Relaxed point defects in ZnMnO3 (R-3)

Each is one defect in a periodic cell, named by the atoms that it adds and removes. Nearby atoms may have rearranged, and its site needn't be the most stable one. Unless it was free, the lattice is the bulk crystal's, which may come from another functional.

One O vacancy (Mn26O77Zn26, net moment 80 μB), relaxed in r2SCAN:
129
Lattice="-2.4737 9.9974 4.5859 9.8949 -2.8564 4.5859 7.4212 7.141 -4.5859" pbc="T T T"
Zn 7.438 7.04 -2.782
Zn 7.391 4.287 -1.832
Zn 9.878 8.571 -1.802
O 4.276 4.213 -1.067
O 9.223 4.203 -1.079
O 6.53 5.938 -1.103
O 11.508 5.9 -1.094
O 3.976 7.044 -1.067
O 8.875 7.037 -1.07
O 9.053 10.212 -1.064
O 6.409 11.331 -1.114
Mn 2.46 1.413 -0.077
Mn 4.921 5.717 -0.114
Mn 9.889 5.692 -0.112
Mn 14.834 5.7 -0.127
Mn 7.414 10.079 -0.115
Mn 4.942 14.26 -0.122
Mn 9.895 2.837 0.088
Mn 4.932 2.853 0.102
Mn 2.452 7.135 0.099
Mn 12.352 7.144 0.079
Mn 4.919 11.42 0.081
Mn 9.901 11.451 0.137
Mn 7.407 7.089 0.166
O 8.274 2.656 1.049
O 10.579 4.321 1.005
O 5.604 4.354 1.034
O 3.407 5.809 1.038
O 13.285 5.784 1.017
O 10.741 6.975 1.022
O 13.028 8.623 1.042
O 8.034 8.661 1
O 5.867 10.097 1.007
O 3.304 11.239 1.048
O 5.592 12.893 1.031
O 5.816 15.479 1.05
O 3.116 0.05 1.06
O 0.924 1.517 1.112
O 5.902 1.54 1.052
O 10.855 1.533 1.063
O 3.318 2.672 1.067
O 13.234 2.664 1.066
O 0.649 4.333 1.067
O 15.497 4.352 1.08
O 8.486 5.714 1.137
O 0.847 6.95 1.057
O 15.673 6.924 1.113
O 5.739 6.973 1.058
O 3.101 8.622 1.052
O 10.866 10.107 1.064
O 10.579 12.947 1.064
O 3.44 14.389 1.055
O 8.392 14.41 1.051
O 8.357 11.344 1.164
Zn 4.933 0 1.832
Zn 7.412 4.245 1.846
Zn 12.325 4.229 1.841
Zn 9.851 8.567 1.81
Zn 14.84 8.589 1.838
Zn 2.468 12.852 1.838
Zn 7.404 12.891 1.843
Zn 2.469 4.271 1.88
Zn 4.918 8.586 1.851
Zn 14.627 5.719 2.578
Zn 7.414 1.422 2.727
Zn 0.012 5.711 2.739
Zn 4.952 5.722 2.731
Zn 9.858 5.711 2.726
Zn 2.459 10.006 2.733
Zn 7.436 10.01 2.689
Zn 12.333 9.984 2.72
Zn 9.894 14.277 2.735
Zn 12.352 1.395 2.752
O 9.033 -1.264 3.543
O 6.467 -0.12 3.525
O 9.22 1.34 3.548
O 4.29 1.371 3.515
O 6.57 3.035 3.513
O 11.506 3.018 3.517
O 3.998 4.185 3.533
O 8.939 4.152 3.537
O 11.68 5.64 3.517
O 1.82 5.664 3.543
O 6.767 5.656 3.521
O -0.856 7.31 3.511
O 4.094 7.324 3.518
O 9.029 7.334 3.515
O 13.965 7.291 3.516
O 11.391 8.445 3.524
O 1.507 8.46 3.517
O 6.463 8.47 3.519
O -0.675 9.933 3.54
O 4.279 9.933 3.515
O 9.238 9.934 3.531
O 14.145 9.934 3.514
O 1.592 11.592 3.543
O 6.559 11.585 3.518
O 11.517 11.599 3.535
O 3.967 12.734 3.517
O 13.88 12.744 3.531
O 11.716 14.211 3.524
O 11.381 -0.13 3.561
O 8.948 12.744 3.552
Mn 9.886 2.841 4.484
Mn 4.948 2.865 4.473
Mn 12.339 7.128 4.479
Mn 2.481 7.153 4.48
Mn 7.416 7.151 4.471
Mn 4.943 11.419 4.471
Mn 9.894 11.421 4.488
Mn 9.882 -0.017 4.717
Mn 7.423 4.288 4.681
Mn 0.004 8.559 4.676
Mn 4.948 8.573 4.679
Mn 9.884 8.57 4.684
Mn 12.367 12.84 4.692
O 8.379 2.972 5.637
O 5.805 4.109 5.635
O 8.076 5.78 5.636
O 10.839 7.246 5.641
O 5.91 7.262 5.637
O 3.332 8.408 5.635
O 8.266 8.396 5.646
O 5.598 10.059 5.638
O 10.544 10.052 5.654
Zn 4.968 5.713 6.429
Zn 9.886 5.701 6.425
Zn 7.408 9.996 6.433
Zn 7.422 7.14 7.307
